Relaxed surfaces of CMg3Ti2 (P63/mmc)

Miller indices refer to the conventional cell with roughly a = 3.1 Å, c = 24.6 Å. A slab's termination, or an adsorbate's site, needn't be the most stable one. Unless it was free, the lattice is the bulk crystal's, which may come from another functional.

A (0001) slab (2 C, 6 Mg and 4 Ti atoms), relaxed in r2SCAN with the first 7 atoms held:
12
Lattice="3.1167 0 0 -1.5584 2.6992 0 0 0 37.1536" pbc="T T F"
Ti 1.558 0.9 12.507
C 0 0 13.62
Ti 0 1.799 14.733
Mg 1.558 0.9 17.264
Mg 0 0 19.89
Mg 1.558 0.9 22.516
Ti 0 1.799 25.047
Mg 0 0 7.253
Mg 0 1.799 9.942
C 0 0 26.161
Ti 1.558 0.9 27.281
Mg 0 1.799 29.822
